Relaxed point defects in InGa6Se10 (R32)

Each is one defect in a periodic cell, named by the atoms that it adds and removes. Nearby atoms may have rearranged, and its site needn't be the most stable one. Unless it was free, the lattice is the bulk crystal's, which may come from another functional.

One interstitial Se atom (Ga24In4Se41, charge +4), loosely relaxed in r2SCAN+rVV10:
69
Lattice="-6.6767 -11.5644 0 -13.3534 0 0 0 -7.7096 -11.3796" pbc="T T T"
Se -13.372 -15.357 -11.352
Se -3.36 -12.602 -10.689
Se -10.616 -17.674 -10.553
Se -9.33 -13.671 -10.559
Ga -13.063 -17.661 -10.404
Se -16.726 -16.65 -10.368
Se -12.866 -11.833 -10.438
Ga -15.435 -14.579 -10.262
Ga -11.719 -13.991 -10.222
In -13.547 -7.674 -10.185
Ga -10.871 -10.446 -10.137
Ga -5.535 -15.577 -10.036
Ga -3.897 -8.561 -10.039
Se -11.178 -8.289 -9.204
Se -15.159 -9.366 -9.094
Se -7.229 -16.95 -8.992
Se -5.468 -13.585 -8.568
Se -9.23 -11.494 -8.605
Se -5.475 -9.535 -8.586
Se -7.197 -6.299 -8.101
Se -11.175 -14.846 -7.995
Se -15.038 -13.815 -7.956
Se -7.686 -14.134 -7.489
Ga -10.814 -12.674 -7.094
Ga -5.446 -7.685 -7.135
Ga -17.107 -14.544 -7.019
Ga -11.635 -9.192 -6.981
In -13.452 -15.625 -6.892
Se -12.796 -11.318 -6.769
Se -9.199 -9.512 -6.75
Ga -15.436 -8.644 -6.775
Ga -12.88 -5.72 -6.83
Se -3.292 -6.527 -6.636
Se -10.487 -5.426 -6.645
Se -13.251 -7.839 -5.773
Se -6.472 -11.588 -5.603
Se -16.039 -10.599 -5.636
Se -0.721 -3.938 -5.595
Se -10.106 -12.859 -4.774
Ga -8.68 -10.897 -4.813
Se -5.964 -8.028 -4.734
Se -17.144 -13.939 -4.648
Ga -4.738 -10.137 -4.594
Ga -6.178 -13.677 -4.448
Ga -12.273 -11.63 -4.34
Ga -3.891 -6.764 -4.236
Ga -10.536 -4.824 -4.214
In -6.681 -3.976 -4.188
Se -13.933 -13.11 -3.387
Se -4.301 -4.568 -3.247
Se -8.51 -5.633 -3.146
Se -12.197 -9.693 -3.034
Se -12.351 -5.644 -2.942
Se -15.637 -7.646 -2.754
Se -8.544 -9.785 -2.667
Se -0.627 -2.259 -2.351
Se -17.703 -10.858 -2.304
Ga -10.593 -10.612 -1.573
In -6.781 -11.345 -1.499
Ga -12.32 -3.802 -1.461
Ga -17.262 -8.661 -1.407
Se -10.193 -2.568 -1.086
Ga -6.394 -1.485 -1.111
Se -3.951 -1.463 -1.057
Se -6.064 -7.432 -0.992
Ga -4.973 -5.233 -1.021
Ga -8.767 -4.528 -1.019
Se -14.485 -11.47 -0.109
Se -6.69 -3.718 -0.105

One interstitial Se atom (Ga24In4Se41, charge -2), loosely relaxed in r2SCAN+rVV10:
69
Lattice="-6.6767 -11.5644 0 -13.3534 0 0 0 -7.7096 -11.3796" pbc="T T T"
Se -13.468 -15.367 -11.197
Se -9.322 -14.247 -11.088
Se -10.72 -17.765 -10.427
Se -16.712 -16.598 -10.426
Ga -11.58 -14.042 -10.381
Se -12.736 -11.866 -10.449
Ga -13.161 -17.641 -10.336
Ga -15.683 -14.359 -10.183
Ga -10.743 -10.497 -10.143
Ga -5.556 -15.527 -10.018
Ga -3.976 -8.643 -9.987
In -13.517 -7.638 -10.023
Se -11.105 -8.29 -9.243
Se -15.213 -9.408 -9.11
Se -7.31 -16.832 -8.957
Se -4.944 -13.52 -8.956
Se -5.592 -9.577 -8.549
Se -9.253 -11.034 -8.386
Se -11.038 -14.844 -8.139
Se -7.248 -6.222 -8.013
Se -15.078 -13.745 -7.901
Se -7.672 -13.919 -7.313
Ga -17.23 -14.556 -7.095
Ga -9.838 -12.998 -7.069
Ga -11.077 -9.535 -7.11
Ga -5.532 -7.709 -7.112
In -13.293 -15.433 -7.042
Se -12.661 -11.332 -6.774
Ga -15.399 -8.741 -6.744
Se -3.35 -6.621 -6.742
Se -10.742 -5.407 -6.703
Ga -13.237 -5.702 -6.616
Se -13.235 -8.015 -6.055
Se -16.183 -10.675 -5.657
Se -9.584 -8.533 -5.572
Se -6.681 -11.392 -5.448
Ga -6.862 -14.055 -5.039
Se -17.667 -13.963 -4.78
Se -0.987 -4.756 -4.788
Se -5.954 -7.939 -4.684
Se -10.048 -12.59 -4.616
Ga -8.73 -10.489 -4.582
Ga -4.849 -10.139 -4.571
Ga -12.26 -11.492 -4.43
In -6.661 -3.816 -4.356
Ga -3.842 -6.703 -4.326
Ga -10.674 -4.801 -4.303
Se -13.938 -13.017 -3.439
Se -8.465 -5.467 -3.434
Se -4.324 -4.492 -3.409
Se -12.287 -9.708 -2.862
Se -15.633 -7.726 -2.89
Se -11.902 -5.868 -2.577
Se -0.634 -2.338 -2.454
Se -17.755 -10.849 -2.268
Se -8.488 -9.793 -2.249
Ga -10.634 -10.604 -1.464
Ga -12.324 -3.817 -1.509
In -6.77 -11.585 -1.364
Ga -17.239 -8.643 -1.447
Ga -4.824 -5.142 -1.105
Ga -8.825 -4.749 -1.146
Se -10.114 -2.667 -1.117
Ga -6.465 -1.534 -1.14
Se -5.958 -7.337 -1.042
Se -4.023 -1.476 -1.027
Se -15.997 -4.803 -0.245
Se -6.703 -3.811 -0.213
Se -14.519 -11.556 -0.009

One interstitial Se atom (Ga24In4Se41, charge -4), loosely relaxed in r2SCAN+rVV10:
69
Lattice="-6.6767 -11.5644 0 -13.3534 0 0 0 -7.7096 -11.3796" pbc="T T T"
Se -9.286 -14.45 -11.285
Se -13.27 -15.425 -11.142
Se -16.71 -16.288 -10.424
Ga -15.698 -14.07 -10.408
Se -10.677 -17.891 -10.346
Ga -13.135 -17.656 -10.339
Ga -11.409 -14.186 -10.281
Se -12.522 -12.018 -10.171
Ga -6.165 -14.712 -10.113
Se -4.253 -12.519 -10.127
Ga -10.514 -10.685 -10.005
Ga -3.927 -8.786 -9.985
In -13.399 -7.773 -9.982
Se -15.162 -9.546 -9.077
Se -11.002 -8.455 -9.093
Se -7.33 -17.082 -8.97
Se -5.626 -9.59 -8.589
Se -8.899 -11.53 -8.472
Se -15.093 -13.727 -7.995
Se -7.247 -6.227 -8.026
Se -10.914 -14.792 -7.915
Se -5.786 -13.702 -7.557
Ga -5.545 -7.733 -7.159
In -13.327 -15.43 -7.066
Ga -10.513 -12.54 -7.092
Ga -17.094 -14.564 -6.927
Ga -11.493 -9.081 -6.796
Ga -15.478 -8.712 -6.773
Ga -13.157 -5.552 -6.777
Se -12.599 -11.269 -6.701
Se -3.407 -6.647 -6.68
Se -10.668 -5.462 -6.636
Se -16.24 -10.71 -5.761
Se -13.365 -7.863 -5.822
Se -9.504 -8.62 -5.613
Se -6.731 -11.431 -5.439
Se -1.089 -4.256 -5.277
Ga -6.32 -13.916 -5.09
Se -6.042 -8.059 -4.798
Se -10.012 -12.668 -4.657
Se -17.233 -14.045 -4.503
Ga -8.76 -10.556 -4.486
Ga -4.834 -10.185 -4.54
Ga -12.189 -11.579 -4.287
In -6.674 -3.876 -4.341
Ga -10.601 -4.899 -4.239
Ga -4.046 -6.753 -4.115
Se -13.935 -13.023 -3.459
Se -4.249 -4.386 -3.474
Se -8.422 -5.588 -3.402
Se -15.611 -7.857 -3.056
Se -12.194 -9.741 -2.817
Se -12.034 -5.981 -2.758
Se -0.479 -2.284 -2.592
Se -17.687 -10.79 -2.249
Se -8.431 -9.894 -2.166
Se -5.732 -7.154 -1.658
Ga -10.577 -10.664 -1.367
Ga -17.154 -8.535 -1.381
Ga -12.853 -4.205 -1.404
In -6.621 -11.684 -1.319
Ga -8.918 -4.761 -1.16
Ga -4.682 -5.029 -1.074
Ga -6.576 -1.541 -1.109
Se -10.281 -2.787 -1.023
Se -4.082 -1.544 -1.03
Se -15.161 -4.868 -0.843
Se -6.861 -3.787 -0.355
Se -14.565 -11.483 -0.044

One interstitial Se atom (Ga24In4Se41, charge +1, atomic moments summing to 0.6 μB), loosely relaxed in r2SCAN+rVV10:
69
Lattice="-6.6767 -11.5644 0 -13.3534 0 0 0 -7.7096 -11.3796" pbc="T T T"
Se -7.851 -7.73 -11.324
Se -13.311 -15.5 -11.144
Se -16.733 -16.535 -10.354
Ga -15.463 -14.406 -10.387
Se -12.705 -11.973 -10.401
Ga -13.108 -17.752 -10.259
Se -10.662 -17.839 -10.335
Ga -11.491 -14.117 -10.292
Se -3.663 -12.358 -10.257
Ga -5.583 -15.49 -9.986
Ga -10.64 -10.638 -9.976
In -13.387 -7.758 -10.006
Ga -3.925 -8.706 -9.915
Se -7.274 -16.926 -9.06
Se -11.036 -8.413 -9.072
Se -15.137 -9.415 -8.987
Se -5.543 -13.58 -8.509
Se -9.014 -11.561 -8.546
Se -5.524 -9.619 -8.44
Se -11.001 -14.729 -7.975
Se -15.054 -13.763 -7.998
Se -7.274 -6.256 -7.966
Ga -17.155 -14.494 -7.084
Ga -10.607 -12.5 -7.093
Ga -5.579 -7.718 -7.064
In -13.318 -15.465 -7.023
Ga -13.106 -5.432 -6.757
Se -12.663 -11.188 -6.659
Ga -11.482 -9.047 -6.749
Ga -15.43 -8.585 -6.721
Se -3.413 -6.53 -6.669
Se -10.66 -5.354 -6.716
Se -7.785 -15.313 -5.828
Se -13.335 -7.679 -5.809
Se -9.431 -8.609 -5.677
Se -6.689 -11.529 -5.55
Se -16.017 -10.44 -5.389
Se -17.348 -13.915 -4.702
Se -10.059 -12.689 -4.682
Ga -6.44 -13.806 -4.629
Ga -8.79 -10.6 -4.593
Ga -4.869 -10.206 -4.59
Se -6.014 -8.039 -4.631
Ga -4.021 -6.648 -4.3
Ga -10.596 -4.812 -4.293
In -6.768 -3.829 -4.337
Ga -12.229 -11.569 -4.246
Se -13.955 -13.029 -3.356
Se -8.485 -5.554 -3.385
Se -4.415 -4.472 -3.352
Se -15.678 -7.743 -2.854
Se -12.242 -5.732 -2.897
Se -12.2 -9.711 -2.806
Se -17.74 -10.927 -2.288
Se -8.465 -9.893 -2.273
Se -0.617 -2.398 -2.347
Ga -10.593 -10.658 -1.37
Ga -12.271 -3.887 -1.432
In -6.749 -11.619 -1.328
Ga -17.35 -8.759 -1.348
Se -15.593 -5.8 -1.333
Ga -8.842 -4.805 -1.088
Se -5.967 -7.337 -1.002
Ga -4.775 -5.166 -0.98
Se -10.14 -2.726 -1.012
Ga -6.5 -1.604 -1.039
Se -4.036 -1.546 -0.945
Se -6.797 -3.867 -0.177
Se -9.459 -6.81 -0.024

One interstitial Se atom (Ga24In4Se41, charge +3, atomic moments summing to 0.6 μB), loosely relaxed in r2SCAN+rVV10:
69
Lattice="-6.6767 -11.5644 0 -13.3534 0 0 0 -7.7096 -11.3796" pbc="T T T"
Se -13.392 -15.391 -11.327
Se -9.392 -14.327 -11.173
Se -3.257 -12.556 -10.819
Se -10.662 -17.741 -10.465
Ga -13.104 -17.685 -10.373
Se -16.728 -16.638 -10.378
Ga -11.596 -14.042 -10.36
Se -12.749 -11.88 -10.429
Ga -15.438 -14.558 -10.289
Ga -5.538 -15.578 -10.063
Ga -10.723 -10.53 -10.074
In -13.478 -7.764 -10.122
Ga -3.929 -8.62 -10.006
Se -7.239 -16.973 -9.052
Se -15.175 -9.409 -9.07
Se -11.13 -8.352 -9.144
Se -5.475 -13.57 -8.599
Se -9.096 -11.323 -8.496
Se -5.521 -9.56 -8.547
Se -11.072 -14.696 -8.05
Se -7.208 -6.234 -8.059
Se -15.081 -13.79 -7.972
Se -7.707 -14.075 -7.644
Ga -10.699 -12.503 -7.128
Ga -5.504 -7.691 -7.12
In -13.334 -15.506 -6.971
Ga -17.142 -14.53 -7.027
Ga -11.605 -9.121 -6.865
Ga -12.944 -5.69 -6.859
Ga -15.462 -8.658 -6.766
Se -12.754 -11.254 -6.725
Se -3.336 -6.548 -6.656
Se -10.552 -5.402 -6.679
Se -9.295 -8.991 -6.208
Se -13.328 -7.781 -5.764
Se -7.502 -15.425 -5.728
Se -6.59 -11.53 -5.571
Se -16.073 -10.615 -5.634
Se -10.08 -12.761 -4.758
Se -17.229 -13.93 -4.661
Ga -8.746 -10.73 -4.669
Se -5.971 -8.031 -4.703
Ga -4.773 -10.159 -4.595
Ga -6.27 -13.66 -4.489
Ga -12.258 -11.602 -4.307
In -6.639 -3.902 -4.271
Ga -3.897 -6.766 -4.245
Ga -10.557 -4.826 -4.244
Se -13.93 -13.085 -3.385
Se -8.454 -5.579 -3.332
Se -4.294 -4.559 -3.286
Se -12.18 -9.683 -2.961
Se -12.31 -5.681 -2.925
Se -15.634 -7.66 -2.78
Se -8.512 -9.803 -2.447
Se -17.709 -10.881 -2.305
Se -0.621 -2.332 -2.35
Ga -10.605 -10.63 -1.487
Ga -12.274 -3.834 -1.453
In -6.752 -11.453 -1.434
Ga -17.249 -8.677 -1.421
Ga -8.803 -4.727 -1.078
Se -10.128 -2.674 -1.065
Ga -6.441 -1.559 -1.084
Se -6.031 -7.43 -1.027
Ga -4.95 -5.227 -1.048
Se -3.994 -1.498 -1.03
Se -14.506 -11.534 -0.05
Se -6.744 -3.822 -0.128

One interstitial Se atom (Ga24In4Se41, charge -1, atomic moments summing to 0.7 μB), loosely relaxed in r2SCAN+rVV10:
69
Lattice="-6.6767 -11.5644 0 -13.3534 0 0 0 -7.7096 -11.3796" pbc="T T T"
Se -13.414 -15.396 -11.302
Se -9.397 -14.42 -11.337
Se -12.672 -11.878 -10.458
Se -10.704 -17.747 -10.419
Se -16.757 -16.542 -10.408
Ga -11.542 -14.049 -10.406
Ga -13.149 -17.651 -10.343
Ga -15.482 -14.441 -10.33
In -13.4 -7.711 -10.056
Ga -5.579 -15.416 -9.987
Ga -10.59 -10.606 -10.04
Ga -3.953 -8.626 -10.005
Se -15.172 -9.409 -9.132
Se -11.037 -8.4 -9.148
Se -7.24 -16.917 -8.981
Se -5.391 -13.456 -8.73
Se -8.945 -11.487 -8.647
Se -5.555 -9.55 -8.555
Se -11.112 -14.788 -8.159
Se -15.171 -13.716 -8.019
Se -7.257 -6.203 -8.033
Ga -17.318 -14.486 -7.163
In -13.385 -15.379 -7.094
Ga -5.532 -7.671 -7.139
Ga -10.146 -12.787 -7.044
Ga -11.428 -9.241 -6.888
Se -12.487 -11.4 -6.773
Ga -15.443 -8.73 -6.807
Se -8.155 -14.309 -6.744
Se -3.334 -6.598 -6.739
Ga -13.086 -5.718 -6.698
Se -10.654 -5.372 -6.734
Se -13.296 -7.998 -5.911
Se -16.151 -10.66 -5.687
Se -9.47 -8.594 -5.746
Se -6.679 -11.403 -5.523
Ga -6.751 -13.885 -4.863
Se -17.576 -13.929 -4.793
Se -14.197 -4.818 -4.835
Se -5.959 -7.966 -4.718
Ga -8.754 -10.52 -4.604
Ga -4.84 -10.152 -4.62
Se -10.086 -12.557 -4.497
In -6.654 -3.776 -4.396
Ga -12.247 -11.484 -4.33
Ga -3.869 -6.711 -4.329
Ga -10.585 -4.763 -4.331
Se -13.957 -12.995 -3.427
Se -8.42 -5.455 -3.443
Se -4.326 -4.497 -3.428
Se -12.284 -9.638 -2.853
Se -15.67 -7.713 -2.87
Se -11.974 -5.804 -2.712
Se -0.618 -2.343 -2.414
Se -17.734 -10.845 -2.314
Se -8.468 -9.782 -2.28
Ga -10.623 -10.559 -1.463
Ga -12.241 -3.797 -1.492
In -6.738 -11.548 -1.396
Ga -17.285 -8.639 -1.438
Ga -4.826 -5.156 -1.115
Ga -8.769 -4.76 -1.128
Se -10.064 -2.68 -1.073
Ga -6.475 -1.534 -1.127
Se -5.991 -7.326 -1.028
Se -4.028 -1.447 -1.033
Se -6.678 -3.813 -0.201
Se -2.729 -4.767 -0.108
Se -14.526 -11.545 -0.01

One interstitial Se atom (Ga24In4Se41, charge -3, atomic moments summing to 0.7 μB), loosely relaxed in r2SCAN+rVV10:
69
Lattice="-6.6767 -11.5644 0 -13.3534 0 0 0 -7.7096 -11.3796" pbc="T T T"
Se -9.296 -14.441 -11.263
Se -13.266 -15.418 -11.155
Ga -15.516 -14.125 -10.47
Se -10.668 -17.869 -10.367
Se -16.67 -16.328 -10.449
Ga -13.12 -17.666 -10.329
Ga -11.405 -14.14 -10.263
Se -4.285 -12.711 -10.204
Se -12.51 -11.986 -10.144
Ga -5.588 -15.023 -10.016
Ga -10.501 -10.653 -10.005
Ga -3.942 -8.745 -9.97
In -13.369 -7.764 -10.017
Se -7.223 -16.973 -9.105
Se -15.155 -9.495 -9.093
Se -10.991 -8.421 -9.088
Se -8.89 -11.501 -8.473
Se -5.586 -9.601 -8.53
Se -15.101 -13.713 -8.021
Se -7.234 -6.197 -8.01
Se -10.907 -14.767 -7.921
Se -5.848 -13.833 -7.632
In -13.311 -15.384 -7.065
Ga -10.519 -12.502 -7.109
Ga -5.56 -7.72 -7.114
Ga -17.096 -14.553 -6.933
Ga -11.48 -9.056 -6.793
Ga -15.446 -8.7 -6.79
Ga -13.146 -5.445 -6.832
Se -12.608 -11.234 -6.705
Se -3.384 -6.606 -6.725
Se -10.665 -5.448 -6.634
Se -13.361 -7.785 -5.885
Se -16.191 -10.681 -5.743
Se -9.501 -8.601 -5.588
Se -6.702 -11.416 -5.511
Se -1.109 -4.246 -5.284
Ga -6.353 -13.895 -5.059
Se -10.029 -12.685 -4.677
Se -5.979 -8.007 -4.703
Ga -4.82 -10.176 -4.566
Se -17.252 -14.005 -4.531
Ga -8.763 -10.582 -4.536
Ga -12.195 -11.569 -4.297
Ga -3.895 -6.721 -4.283
In -6.685 -3.869 -4.344
Ga -10.628 -4.867 -4.235
Se -13.935 -13.026 -3.451
Se -8.447 -5.565 -3.408
Se -4.326 -4.499 -3.334
Se -15.648 -7.811 -2.972
Se -12.206 -9.737 -2.818
Se -12.033 -5.961 -2.733
Se -0.507 -2.28 -2.623
Se -17.682 -10.824 -2.278
Se -8.446 -9.93 -2.21
In -6.634 -11.693 -1.351
Ga -10.587 -10.691 -1.393
Ga -17.274 -8.565 -1.421
Ga -12.903 -4.199 -1.378
Se -6.024 -7.374 -1.312
Ga -9.007 -4.768 -1.167
Ga -5.041 -5.154 -1.068
Ga -6.559 -1.536 -1.112
Se -10.289 -2.748 -1.025
Se -4.083 -1.565 -1.003
Se -15.171 -4.773 -0.786
Se -6.948 -3.776 -0.306
Se -14.554 -11.506 -0.002

One interstitial Se atom (Ga24In4Se41, charge -5, atomic moments summing to 0.6 μB), loosely relaxed in r2SCAN+rVV10:
69
Lattice="-6.6767 -11.5644 0 -13.3534 0 0 0 -7.7096 -11.3796" pbc="T T T"
Se -9.279 -14.455 -11.226
Se -13.273 -15.417 -11.123
Ga -13.12 -17.668 -10.363
Se -16.726 -16.24 -10.448
Ga -15.718 -14.025 -10.399
Se -10.671 -17.938 -10.349
Ga -6.065 -14.647 -10.162
Ga -11.409 -14.189 -10.236
Se -12.532 -12.041 -10.056
Se -4.244 -12.514 -9.981
Ga -10.537 -10.71 -9.97
Ga -3.938 -8.838 -9.995
In -13.411 -7.802 -9.993
Se -15.161 -9.584 -9.089
Se -11.008 -8.464 -9.091
Se -7.252 -17.07 -9.022
Se -5.635 -9.618 -8.579
Se -8.897 -11.529 -8.453
Se -7.253 -6.23 -8.057
Se -15.089 -13.717 -7.992
Se -10.904 -14.818 -7.881
Se -5.8 -13.702 -7.526
Ga -5.556 -7.738 -7.175
In -13.348 -15.433 -7.076
Ga -10.519 -12.549 -7.084
Ga -17.089 -14.549 -6.915
Ga -11.491 -9.092 -6.79
Ga -15.49 -8.733 -6.793
Ga -13.144 -5.564 -6.795
Se -12.602 -11.28 -6.687
Se -3.411 -6.675 -6.718
Se -10.653 -5.459 -6.653
Se -16.255 -10.725 -5.768
Se -13.374 -7.876 -5.845
Se -9.523 -8.585 -5.59
Se -6.734 -11.416 -5.434
Se -1.079 -4.313 -5.271
Ga -6.328 -13.952 -5.076
Se -6.057 -8.038 -4.807
Se -10.004 -12.646 -4.65
Ga -4.845 -10.161 -4.552
Se -17.213 -14.073 -4.485
Ga -8.754 -10.528 -4.481
In -6.703 -3.901 -4.369
Ga -12.193 -11.58 -4.272
Ga -10.591 -4.93 -4.242
Ga -4.076 -6.699 -4.131
Se -4.245 -4.339 -3.702
Se -13.936 -13.048 -3.463
Se -8.423 -5.612 -3.371
Se -15.637 -7.836 -3.096
Se -12.183 -9.735 -2.807
Se -12.03 -6.013 -2.767
Se -0.499 -2.298 -2.634
Se -17.717 -10.749 -2.248
Se -8.428 -9.891 -2.148
Se -5.691 -7.01 -1.67
Ga -10.576 -10.715 -1.377
Ga -17.191 -8.467 -1.408
Ga -12.821 -4.211 -1.39
In -6.633 -11.712 -1.336
Ga -8.926 -4.782 -1.128
Ga -4.547 -4.819 -1.069
Ga -6.577 -1.584 -1.107
Se -10.35 -2.84 -1.005
Se -4.082 -1.612 -1.041
Se -15.159 -4.831 -0.839
Se -6.895 -3.8 -0.29
Se -14.555 -11.485 -0.075

In in place of one Ga atom (Ga23In5Se40, charge -2), loosely relaxed in r2SCAN+rVV10:
68
Lattice="-6.6767 -11.5644 0 -13.3534 0 0 0 -7.7096 -11.3796" pbc="T T T"
Se -13.403 -15.461 -11.262
Se -7.82 -7.764 -11.292
Se -12.711 -11.949 -10.471
Se -16.751 -16.552 -10.373
Se -10.703 -17.798 -10.297
Ga -13.141 -17.695 -10.264
Ga -15.432 -14.478 -10.324
Ga -11.516 -14.127 -10.33
Ga -10.739 -10.486 -10.172
Ga -5.547 -15.4 -9.987
In -13.431 -7.734 -10.007
Ga -3.97 -8.684 -9.873
Se -8.849 -11.589 -9.471
Se -7.248 -16.893 -9.072
Se -15.149 -9.431 -9.011
Se -11.089 -8.392 -9.036
Se -5.513 -13.517 -8.578
Se -5.581 -9.606 -8.422
Se -10.999 -14.872 -8.14
Se -15.13 -13.724 -8.021
Se -7.265 -6.183 -7.951
Ga -17.264 -14.467 -7.122
Ga -5.587 -7.701 -7.061
In -13.271 -15.334 -7.043
In -9.547 -12.705 -6.988
Ga -11.514 -9.187 -6.725
Ga -15.412 -8.706 -6.706
Se -3.374 -6.63 -6.682
Ga -13.113 -5.447 -6.745
Se -10.665 -5.339 -6.696
Se -12.56 -11.303 -6.619
Se -7.843 -15.357 -5.798
Se -9.369 -8.808 -5.813
Se -13.333 -7.72 -5.83
Se -16.099 -10.659 -5.594
Se -6.763 -11.544 -5.518
Se -17.387 -13.904 -4.729
Ga -6.477 -13.814 -4.642
Ga -4.859 -10.248 -4.616
Se -5.991 -8.051 -4.642
Ga -8.868 -10.682 -4.447
Ga -3.901 -6.793 -4.285
In -6.741 -3.818 -4.336
Ga -12.206 -11.524 -4.235
Ga -10.53 -4.794 -4.249
Se -10.122 -12.676 -4.013
Se -4.316 -4.545 -3.504
Se -13.933 -13.009 -3.33
Se -8.458 -5.402 -3.229
Se -12.337 -5.68 -3.02
Se -12.225 -9.654 -2.76
Se -15.648 -7.728 -2.837
Se -0.629 -2.362 -2.352
Se -17.75 -10.863 -2.271
Se -8.434 -9.769 -2.2
Ga -12.28 -3.893 -1.499
Ga -10.576 -10.597 -1.359
Ga -17.274 -8.655 -1.411
In -6.742 -11.573 -1.329
Ga -4.718 -5.175 -1.197
Se -10.204 -2.633 -1.216
Ga -6.404 -1.548 -1.061
Se -5.949 -7.31 -1.021
Se -3.955 -1.462 -0.891
Ga -8.831 -4.632 -0.567
Se -9.68 -6.842 -0.363
Se -6.488 -3.843 -0.236
Se -16.031 -4.798 -0.089

In in place of one Ga atom (Ga23In5Se40, charge -4), relaxed in r2SCAN+rVV10:
68
Lattice="-6.6767 -11.5644 0 -13.3534 0 0 0 -7.7096 -11.3796" pbc="T T T"
Se -9.5 -14.388 -11.267
Se -13.438 -15.394 -11.23
Ga -8.743 -12.157 -11.143
Se -10.727 -17.775 -10.487
Ga -13.181 -17.691 -10.41
Se -17.04 -16.404 -10.441
Ga -15.608 -14.519 -10.323
Se -12.714 -11.905 -10.3
Ga -6.19 -14.692 -10.135
Ga -11.585 -14.135 -10.118
Ga -3.882 -8.654 -10.067
Ga -10.824 -10.344 -9.966
In -13.474 -7.402 -9.951
Se -15.089 -9.325 -9.128
Se -11.17 -8.192 -8.988
Se -8.886 -11.129 -8.94
Se -7.398 -16.756 -8.799
Se -5.482 -9.626 -8.666
Se -5.427 -13.334 -8.059
Se -7.35 -6.364 -8.146
Se -15.164 -13.782 -8.023
Se -11.201 -14.817 -7.906
In -8.457 -13.806 -7.582
Ga -5.563 -7.765 -7.243
In -13.494 -15.56 -7.095
Ga -17.204 -14.471 -6.886
Se -12.728 -11.193 -6.762
Ga -15.402 -8.693 -6.776
Se -3.396 -6.639 -6.785
Ga -11.571 -9.144 -6.723
Ga -13.095 -5.458 -6.644
Se -10.658 -5.346 -6.546
Se -9.41 -8.749 -5.836
Se -13.374 -7.729 -5.759
Se -16.137 -10.672 -5.72
Se -6.722 -11.594 -5.456
Se -1.018 -4.023 -5.227
Se -6.026 -8.084 -4.859
Ga -4.838 -10.223 -4.663
Se -10.013 -12.735 -4.595
Ga -8.863 -10.681 -4.587
Ga -12.153 -11.668 -4.485
Se -17.267 -13.967 -4.447
Ga -6.335 -13.802 -4.446
Ga -3.968 -6.791 -4.368
In -6.876 -4.08 -4.396
Ga -10.496 -4.886 -4.077
Se -4.357 -4.509 -3.638
Se -13.85 -13.159 -3.501
Se -8.477 -5.589 -3.134
Se -12.221 -9.794 -2.977
Se -15.666 -7.743 -2.977
Se -12.226 -5.769 -2.715
Se -17.713 -10.84 -2.337
Se -8.481 -9.789 -2.32
Se -0.494 -2.291 -2.148
Se -5.974 -7.345 -1.708
Ga -10.598 -10.645 -1.52
Ga -17.311 -8.572 -1.475
Ga -4.812 -5.293 -1.356
In -6.681 -11.408 -1.284
Ga -12.178 -3.903 -1.304
Ga -6.398 -1.609 -1.202
Se -3.925 -1.499 -1.085
Se -10.086 -2.686 -0.951
Se -14.485 -11.555 -0.204
Se -2.799 -4.851 -0.153
Se -6.424 -3.831 -0.164

In in place of one Ga atom (Ga23In5Se40, charge -1, atomic moments summing to 0.6 μB), relaxed in r2SCAN+rVV10:
68
Lattice="-6.6767 -11.5644 0 -13.3534 0 0 0 -7.7096 -11.3796" pbc="T T T"
Se -13.387 -15.43 -11.268
Se -7.843 -7.728 -11.326
Se -16.751 -16.549 -10.373
Ga -11.499 -14.097 -10.365
Se -12.627 -11.917 -10.418
Se -10.703 -17.788 -10.32
Ga -13.145 -17.685 -10.282
Ga -15.444 -14.467 -10.325
Ga -10.559 -10.573 -10.076
Ga -5.566 -15.421 -9.976
In -13.381 -7.754 -10.003
Ga -3.94 -8.673 -9.901
Se -7.261 -16.922 -9.08
Se -11.038 -8.41 -9.059
Se -8.759 -11.473 -8.968
Se -15.138 -9.425 -9.027
Se -5.532 -13.542 -8.56
Se -5.565 -9.584 -8.464
Se -10.997 -14.892 -8.155
Se -15.121 -13.723 -8.017
Se -7.278 -6.197 -7.97
In -13.294 -15.367 -7.078
Ga -17.259 -14.473 -7.135
Ga -5.581 -7.696 -7.076
In -10.033 -12.634 -7.006
Ga -13.142 -5.447 -6.762
Ga -11.5 -9.125 -6.749
Ga -15.431 -8.686 -6.724
Se -3.384 -6.607 -6.676
Se -10.689 -5.347 -6.709
Se -12.554 -11.284 -6.634
Se -7.858 -15.387 -5.753
Se -13.343 -7.724 -5.835
Se -9.408 -8.721 -5.728
Se -16.116 -10.659 -5.638
Se -6.762 -11.551 -5.53
Se -17.386 -13.91 -4.732
Se -5.997 -8.062 -4.659
Ga -6.483 -13.822 -4.645
Ga -4.86 -10.245 -4.632
Ga -8.823 -10.635 -4.466
In -6.669 -3.778 -4.37
Ga -3.919 -6.783 -4.273
Ga -10.578 -4.785 -4.296
Se -10.083 -12.681 -4.162
Ga -12.216 -11.532 -4.219
Se -8.425 -5.488 -3.427
Se -4.334 -4.55 -3.424
Se -13.945 -13.018 -3.335
Se -12.246 -5.708 -2.919
Se -12.221 -9.662 -2.774
Se -15.661 -7.718 -2.834
Se -17.741 -10.875 -2.298
Se -0.597 -2.377 -2.335
Se -8.437 -9.801 -2.197
Ga -12.237 -3.862 -1.457
Ga -10.585 -10.602 -1.362
Ga -17.277 -8.665 -1.411
In -6.718 -11.582 -1.327
Ga -4.798 -5.172 -1.108
Ga -8.77 -4.755 -1.094
Se -10.092 -2.689 -1.143
Se -5.968 -7.333 -1.009
Ga -6.442 -1.563 -1.043
Se -3.994 -1.482 -0.932
Se -9.502 -6.799 -0.172
Se -6.658 -3.859 -0.178
Se -2.742 -4.766 -0.026
